Relaxed structures: P42/nmc ZrO2(001) on I222 Ag2BaSnS4(001)

4 cells of ZrO2(001) on 1 of Ag2BaSnS4(001), with [010] along [100]; the film is strained by −0.6% and −4.8% in the plane and +1.5% along its normal. The learned potential PET-MAD placed the film on the substrate, for up to three pairs of terminations. DFT then relaxed up to 6 Å on each side of the interface, with the rest of the substrate held and the rest of the film rigid, and the same atoms of each slab alone.

The interface (12 Ag, 6 Ba, 56 O, 24 S, 6 Sn and 28 Zr atoms), relaxed in r2SCAN+rVV10:
132
Lattice="6.8451 0 0 0 7.1502 0 0 0 56" pbc="T T F"
S 4.918 1.414 6.716
S 1.908 5.763 6.715
Ag 6.836 0.015 6.785
Sn 3.416 0.009 7.962
Ba 0.001 3.582 8.225
S 2.076 1.412 9.431
S 4.763 5.752 9.419
Ag 6.844 0.006 9.741
Ag 3.42 3.58 10.552
S 5.463 2.164 10.777
S 1.377 4.994 10.779
Ba 3.423 0 12.135
Sn 0 3.575 12.135
S 1.39 2.184 13.514
S 5.455 4.966 13.514
Ag 3.423 3.575 13.659
Ag 0 0 14.657
S 4.813 1.391 14.801
S 2.032 5.759 14.801
Sn 3.423 0 16.18
Ba 0 3.575 16.18
S 2.032 1.391 17.559
S 4.813 5.759 17.559
Ag 0 0 17.704
Ag 3.423 3.575 18.701
S 5.455 2.184 18.846
S 1.39 4.966 18.846
Ba 3.423 0 20.225
Sn 0 3.575 20.225
S 1.39 2.184 21.604
S 5.455 4.966 21.604
Ag 3.423 3.575 21.748
Ag 0 0 22.746
S 4.813 1.391 22.891
S 2.032 5.759 22.891
Sn 3.423 0 24.269
Ba 0 3.575 24.269
S 2.024 1.374 25.65
S 4.778 5.738 25.653
Ag 6.838 7.115 25.818
Ag 3.363 3.594 26.419
S 5.378 2.137 26.789
S 1.384 5.007 27.026
Sn 6.761 3.496 28.207
Ba 3.462 0.09 28.519
Ag 3.134 3.613 29.255
S 5.292 4.923 29.414
S 1.139 1.909 29.459
O 1.834 4.258 31.233
O 2.265 0.374 31.34
O 5.185 6.868 31.413
O 4.276 2.96 31.506
Zr 2.055 2.367 32.071
Zr 5.132 4.904 32.131
Zr 1.767 5.889 32.329
Zr 5.159 1.382 32.458
O 0.213 2.001 32.874
O 6.769 5.381 33.196
O 3.603 5.543 33.194
O 3.361 1.614 33.54
O 5.199 3.458 33.965
O 1.88 3.625 33.959
O 1.716 6.952 34.125
O 5.293 0.236 34.198
Zr 0.138 3.182 34.904
Zr 3.507 6.825 35.031
Zr 3.523 3.131 35.12
Zr 0.055 6.692 35.157
O 0.147 1.457 35.99
O 3.54 5.032 36.019
O 0.063 4.887 36.056
O 3.49 1.364 36.17
O 1.855 3.188 36.627
O 5.171 3.16 36.639
O 1.728 6.737 36.677
O 5.285 6.749 36.68
Zr 1.787 1.383 37.672
Zr 5.209 1.383 37.672
Zr 1.787 4.958 37.672
Zr 5.209 4.958 37.672
O 0.075 1.382 38.766
O 3.498 1.382 38.766
O 0.075 4.957 38.766
O 3.498 4.957 38.766
O 1.786 3.171 39.248
O 5.209 3.171 39.248
O 1.786 6.746 39.248
O 5.209 6.746 39.248
Zr 0.075 3.169 40.342
Zr 3.497 3.169 40.342
Zr 0.075 6.744 40.342
Zr 3.497 6.744 40.342
O 0.074 1.381 41.38
O 3.496 1.381 41.38
O 0.074 4.957 41.38
O 3.496 4.957 41.38
O 1.784 3.17 41.912
O 5.206 3.17 41.912
O 1.784 6.745 41.912
O 5.206 6.745 41.912
Zr 1.787 1.383 42.95
Zr 5.209 1.383 42.95
Zr 1.787 4.958 42.95
Zr 5.209 4.958 42.95
O 0.075 1.385 44.022
O 3.498 1.385 44.022
O 0.075 4.96 44.022
O 3.498 4.96 44.022
O 1.787 3.173 44.571
O 5.21 3.173 44.571
O 1.787 6.748 44.571
O 5.21 6.748 44.571
Zr 0.075 3.165 45.641
Zr 3.497 3.165 45.641
Zr 0.075 6.74 45.641
Zr 3.497 6.74 45.641
O 0.082 1.378 46.62
O 3.504 1.378 46.62
O 0.082 4.954 46.62
O 3.504 4.954 46.62
O 1.794 3.166 47.325
O 5.216 3.166 47.325
O 1.794 6.741 47.325
O 5.216 6.741 47.325
Zr 1.794 1.379 48.275
Zr 5.217 1.379 48.275
Zr 1.794 4.954 48.275
Zr 5.217 4.954 48.275
O 0.083 1.381 49.302
O 3.506 1.381 49.302
O 0.083 4.956 49.302
O 3.506 4.956 49.302

The strained slab of P42/nmc ZrO2(001) alone (56 O and 28 Zr atoms), relaxed in r2SCAN+rVV10:
84
Lattice="6.8451 0 0 0 7.1502 0 0 0 32" pbc="T T F"
O 1.772 0.57 7.005
O 5.194 3.188 7.036
O 1.773 4.144 7.006
O 5.191 6.763 7.035
Zr 1.773 2.377 7.929
Zr 1.774 5.952 7.928
Zr 5.195 1.368 7.973
Zr 5.195 4.943 7.974
O 0.06 1.911 8.906
O 3.485 1.911 8.907
O 0.061 5.488 8.905
O 3.484 5.485 8.909
O 5.196 0.148 9.808
O 1.773 3.534 9.778
O 5.197 3.725 9.809
O 1.774 7.11 9.778
Zr 0.055 3.157 10.771
Zr 3.492 3.158 10.77
Zr 0.055 6.732 10.77
Zr 3.493 6.733 10.771
O 0.068 1.392 11.773
O 3.478 1.393 11.773
O 0.069 4.967 11.773
O 3.478 4.967 11.773
O 1.773 3.161 12.355
O 5.196 3.154 12.352
O 1.773 6.736 12.356
O 5.196 6.729 12.352
Zr 1.775 1.369 13.373
Zr 5.197 1.369 13.373
Zr 1.775 4.944 13.373
Zr 5.197 4.944 13.373
O 0.063 1.368 14.467
O 3.486 1.368 14.467
O 0.063 4.943 14.467
O 3.486 4.943 14.467
O 1.774 3.157 14.949
O 5.197 3.157 14.949
O 1.774 6.732 14.949
O 5.197 6.732 14.949
Zr 0.063 3.155 16.043
Zr 3.485 3.155 16.043
Zr 0.063 6.73 16.043
Zr 3.485 6.73 16.043
O 0.062 1.367 17.082
O 3.484 1.367 17.082
O 0.062 4.942 17.082
O 3.484 4.942 17.082
O 1.772 3.156 17.614
O 5.194 3.156 17.614
O 1.772 6.731 17.614
O 5.194 6.731 17.614
Zr 1.775 1.369 18.651
Zr 5.197 1.369 18.651
Zr 1.775 4.944 18.651
Zr 5.197 4.944 18.651
O 0.063 1.371 19.723
O 3.486 1.371 19.723
O 0.063 4.946 19.723
O 3.486 4.946 19.723
O 1.775 3.159 20.273
O 5.198 3.159 20.273
O 1.775 6.734 20.273
O 5.198 6.734 20.273
Zr 0.063 3.151 21.343
Zr 3.485 3.151 21.343
Zr 0.063 6.726 21.343
Zr 3.485 6.726 21.343
O 0.07 1.364 22.321
O 3.492 1.364 22.321
O 0.07 4.939 22.321
O 3.492 4.939 22.321
O 1.782 3.152 23.027
O 5.204 3.152 23.027
O 1.782 6.727 23.027
O 5.204 6.727 23.027
Zr 1.782 1.365 23.977
Zr 5.205 1.365 23.977
Zr 1.782 4.94 23.977
Zr 5.205 4.94 23.977
O 0.071 1.367 25.003
O 3.494 1.367 25.003
O 0.071 4.942 25.003
O 3.494 4.942 25.003
